Relaxed structures: Na3Cl2Br

One point defect at a time was put into Na3Cl2Br: Na vacancy (next to 6 Cl); Cl-on-Br antisite; Cu interstitial. The perfect cell has 24 atoms. Its lattice was held, and the atoms relaxed.

A neutral Na vacancy (next to 6 Cl) in Na3Cl2Br (P-6m2), 24-atom cell, spin-polarized, relaxed in PBE (GPAW):
{"group": "P-6m2", "cell": {"a": 8.024, "c": 10.647}, "sites": [["Br", "1e", "2/3", "1/3", 0], ["Br", "3j", 0.163, 0.326, 0], ["Cl", "2h", "1/3", "2/3", 0.3294], ["Cl", "6n", 0.3528, 0.1764, 0.3278], ["Na", "2g", 0, 0, 0.2238], ["Na", "3k", 0.5028, 0.0056, 0.5], ["Na", "6n", 0.5009, 0.0018, 0.1812]]}

A neutral Cl-on-Br antisite in Na3Cl2Br (P-6m2), 24-atom cell, relaxed in PBE (GPAW):
{"group": "P-6m2", "cell": {"a": 8.024, "c": 10.647}, "sites": [["Br", "3j", 0.0006, 0.5003, 0], ["Cl", "1a", 0, 0, 0], ["Cl", "2i", "2/3", "1/3", 0.3306], ["Cl", "6n", 0.1662, 0.3325, 0.3315], ["Na", "1d", "1/3", "2/3", 0.5], ["Na", "2h", "1/3", "2/3", 0.174], ["Na", "3k", 0.3364, 0.1682, 0.5], ["Na", "6n", 0.326, 0.163, 0.1699]]}

A neutral Cu interstitial in Na3Cl2Br (P-6m2), 24-atom cell, relaxed in PBE (GPAW):
{"group": "P3m1", "cell": {"a": 8.024, "c": 10.647}, "sites": [["Br", "1b", "1/3", "2/3", 0.0016], ["Br", "3d", 0.3553, 0.1776, 0.0163], ["Cl", "1a", 0, 0, 0.3236], ["Cl", "1a", 0, 0, 0.652], ["Cl", "3d", 0.0041, 0.5021, 0.3422], ["Cl", "3d", 0.5012, 0.0024, 0.6728], ["Cu", "1a", 0, 0, 0.9728], ["Na", "1c", "2/3", "1/3", 0.2012], ["Na", "1c", "2/3", "1/3", 0.5109], ["Na", "1c", "2/3", "1/3", 0.8269], ["Na", "3d", 0.1648, 0.3296, 0.5003], ["Na", "3d", 0.171, 0.342, 0.8205], ["Na", "3d", 0.1711, 0.3423, 0.1805]]}
